Relaxed surfaces of ScCl2 (P-3m1)

Miller indices refer to the conventional cell with roughly a = 3.6 Å, c = 6.0 Å. A slab's termination, or an adsorbate's site, needn't be the most stable one. Unless it was free, the lattice is the bulk crystal's, which may come from another functional.

A (0001) slab (6 Cl and 3 Sc atoms), relaxed in r2SCAN+rVV10:
9
Lattice="3.5452 0 0 -1.7726 3.0702 0 0 0 30.1262" pbc="T T F"
Cl 1.773 1.023 7.431
Sc 0 0 8.975
Cl 0 2.047 10.514
Cl 1.773 1.023 13.524
Sc 0 0 15.063
Cl 0 2.047 16.602
Cl 1.773 1.023 19.612
Sc 0 0 21.151
Cl 0 2.047 22.695
